Relaxed structures: YAgW2O8

One point defect at a time was put into YAgW2O8: W vacancy (4-fold site); W vacancy (6-fold site). The perfect cell has 24 atoms. Its lattice was held, and the atoms relaxed.

YAgW2O8 (C2/m), relaxed in HSE06:
{"group": "C2/m", "cell": {"a": 9.929, "b": 10.734, "c": 7.247, "beta": 127.33}, "sites": [["Ag", "4i", 0.1874, 0, 0.516], ["O", "4i", 0.02, 0.5, 0.3398], ["O", "4i", 0.0612, 0, 0.8698], ["O", "8j", 0.0468, 0.2356, 0.3516], ["O", "8j", 0.1705, 0.3715, 0.0837], ["O", "8j", 0.2253, 0.3749, 0.753], ["W", "4h", 0, 0.3342, 0.5], ["W", "4i", 0.2073, 0.5, 0.9671], ["Y", "4g", 0, 0.1954, 0]]}

YAgW2O8 (C2/m), relaxed in r2SCAN+rVV10:
{"group": "C2/m", "cell": {"a": 9.821, "b": 10.679, "c": 7.181, "beta": 127.09}, "sites": [["Ag", "4i", 0.182, 0, 0.5177], ["O", "4i", 0.0232, 0.5, 0.3376], ["O", "4i", 0.0591, 0, 0.8664], ["O", "8j", 0.0502, 0.2324, 0.3536], ["O", "8j", 0.1716, 0.3696, 0.0913], ["O", "8j", 0.2254, 0.3757, 0.7543], ["W", "4h", 0, 0.333, 0.5], ["W", "4i", 0.2062, 0.5, 0.9706], ["Y", "4g", 0, 0.1931, 0]]}

A neutral W vacancy (4-fold site) in YAgW2O8 (C2/m), 24-atom cell, spin-polarized, relaxed in HSE06:
23
Lattice="-4.3867 0 5.7686 4.9647 -5.3671 -0.0069 4.9647 5.3671 -0.0069" pbc="T T T"
Y 4.965 -3.378 -0.007
Y 4.965 2.795 -0.007
W 2.848 -0.156 0.345
O 6.23 -1.509 0.353
O 8.72 0.122 0.808
O 6.352 1.155 0.756
O 1.379 -1.16 0.934
O 1.681 1.389 1.427
O 3.777 0.177 1.873
O 3.905 2.932 2.054
O 4.058 -3.073 2.225
Ag 6.129 0.375 2.836
Ag -0.586 0.375 2.919
W 2.771 1.854 2.877
O 1.484 -3.073 3.53
O 1.638 2.932 3.701
O 1.766 0.177 3.881
O 3.861 1.389 4.328
O 4.164 -1.16 4.821
O -3.177 0.122 4.947
O -0.809 1.155 4.999
O -0.688 -1.509 5.402
W 2.695 -0.156 5.41

A neutral W vacancy (4-fold site) in YAgW2O8 (C2/m), 24-atom cell, spin-polarized, relaxed in PBEsol:
23
Lattice="-4.3531 0 5.6864 4.9309 -5.3604 -0.0036 4.9309 5.3604 -0.0036" pbc="T T T"
Y 4.931 -3.357 -0.004
Y 4.931 2.914 -0.004
W 2.791 -0.205 0.317
O 6.151 -1.466 0.535
O 6.263 1.17 0.787
O 8.792 0.147 0.947
O 1.51 -1.283 1.014
O 1.659 1.344 1.363
O 3.78 0.137 1.815
O 3.882 2.893 2.027
O 3.674 -3.059 2.318
Ag 6.236 0.532 2.743
W 2.754 1.794 2.84
Ag -0.727 0.532 2.936
O 1.835 -3.059 3.362
O 1.626 2.893 3.652
O 1.728 0.137 3.864
O 3.85 1.344 4.316
O 3.998 -1.283 4.666
O -3.283 0.147 4.732
O -0.754 1.17 4.892
O -0.642 -1.466 5.145
W 2.718 -0.205 5.363

A neutral W vacancy (4-fold site) in YAgW2O8 (C2/m), 24-atom cell, spin-polarized, relaxed in r2SCAN:
23
Lattice="-4.3665 0 5.7523 4.9441 -5.3708 -0.0051 4.9441 5.3708 -0.0051" pbc="T T T"
Y 4.944 -3.388 -0.005
Y 4.944 2.862 -0.005
W 2.858 -0.17 0.33
O 6.174 -1.489 0.454
O 8.729 0.058 0.823
O 6.35 1.189 0.776
O 1.443 -1.2 0.987
O 1.682 1.374 1.413
O 3.806 0.165 1.849
O 3.905 2.938 2.063
O 4.008 -3.049 2.188
Ag 6.204 0.41 2.846
Ag -0.683 0.41 2.896
W 2.761 1.85 2.871
O 1.514 -3.049 3.554
O 1.616 2.938 3.679
O 1.715 0.165 3.893
O 3.84 1.374 4.329
O 4.079 -1.2 4.755
O -3.207 0.058 4.919
O -0.829 1.189 4.966
O -0.653 -1.489 5.288
W 2.664 -0.17 5.412

A neutral W vacancy (6-fold site) in YAgW2O8 (C2/m), 24-atom cell, spin-polarized, relaxed in HSE06:
23
Lattice="-4.3867 0 5.7686 4.9647 -5.3671 -0.0069 4.9647 5.3671 -0.0069" pbc="T T T"
O 6.116 1.421 0.4
O 6.148 -1.244 0.747
O 8.665 0.133 0.831
O 1.604 -1.257 1.543
O 1.696 1.443 1.513
O 4.05 2.792 1.866
O 3.904 -2.71 2.043
O 3.94 0.057 2.337
W 3.003 1.706 2.72
Ag 5.875 -0.736 2.78
W 2.704 -1.687 2.883
Ag -0.233 0.5 2.875
O 1.885 3.054 3.653
O 1.639 -2.776 3.789
O 1.866 0.03 3.863
O 3.763 1.556 4.503
O 3.736 -1.42 4.594
O 6.171 -0.038 4.584
O -0.912 0.176 5.182
O -0.882 -1.01 5.297
W 2.724 0.062 5.624
Y 0.703 -3.485 5.683
Y 0.769 3.49 5.727

A neutral W vacancy (6-fold site) in YAgW2O8 (C2/m), 24-atom cell, spin-polarized, relaxed in PBEsol:
23
Lattice="-4.3531 0 5.6864 4.9309 -5.3604 -0.0036 4.9309 5.3604 -0.0036" pbc="T T T"
O 6.044 1.438 0.443
O 6.085 -1.275 0.749
O 8.61 0.131 0.912
O 1.609 -1.221 1.489
O 1.662 1.427 1.484
O 4.036 2.82 1.851
O 3.913 -2.734 2.016
O 3.912 0.059 2.281
Ag 5.838 -0.693 2.739
W 2.973 1.724 2.702
W 2.707 -1.672 2.833
Ag -0.171 0.529 2.873
O 1.882 3.043 3.635
O 1.616 -2.752 3.733
O 1.84 0.046 3.813
O 3.746 1.521 4.475
O 3.717 -1.392 4.553
O 6.139 0.017 4.563
O -0.998 0.016 4.839
O -0.814 -1.145 5.194
Y 0.694 -3.421 5.629
W 2.712 0.077 5.594
Y 0.764 3.514 5.649

A neutral W vacancy (6-fold site) in YAgW2O8 (C2/m), 24-atom cell, spin-polarized, relaxed in r2SCAN:
23
Lattice="-4.3665 0 5.7523 4.9441 -5.3708 -0.0051 4.9441 5.3708 -0.0051" pbc="T T T"
O 6.076 1.431 0.445
O 6.108 -1.264 0.737
O 8.63 0.125 0.862
O 1.608 -1.227 1.524
O 1.679 1.442 1.503
O 4.039 2.837 1.88
O 3.905 -2.73 2.032
O 3.916 0.068 2.311
W 2.987 1.726 2.717
Ag 5.869 -0.698 2.769
W 2.702 -1.687 2.867
Ag -0.242 0.482 2.892
O 1.876 3.036 3.667
O 1.612 -2.771 3.759
O 1.837 0.033 3.863
O 3.749 1.536 4.504
O 3.729 -1.416 4.578
O 6.178 0.001 4.6
O -0.905 0.092 5.062
O -0.851 -1.105 5.267
W 2.706 0.075 5.625
Y 0.701 -3.441 5.688
Y 0.765 3.515 5.713

A neutral W vacancy (6-fold site) in YAgW2O8 (C2/m), 24-atom cell, spin-polarized, relaxed in r2SCAN+rVV10:
23
Lattice="-4.3307 0 5.7285 4.9107 -5.3397 0.0003 4.9107 5.3397 0.0003" pbc="T T T"
O 6.023 1.422 0.473
O 6.057 -1.269 0.739
O 8.579 0.11 0.872
O 1.61 -1.203 1.498
O 1.686 1.434 1.483
O 4.028 2.851 1.904
O 3.886 -2.73 2.021
O 3.904 0.069 2.303
W 2.973 1.722 2.712
W 2.683 -1.679 2.849
Ag 5.846 -0.686 2.762
Ag -0.263 0.476 2.897
O 1.576 -2.756 3.725
O 1.85 3.007 3.662
O 1.817 0.036 3.849
O 3.73 1.52 4.504
O 3.704 -1.421 4.562
O 6.162 0.008 4.586
O -0.878 0.093 5.081
O -0.839 -1.114 5.233
W 2.692 0.077 5.608
Y 0.705 -3.407 5.676
Y 0.757 3.496 5.694
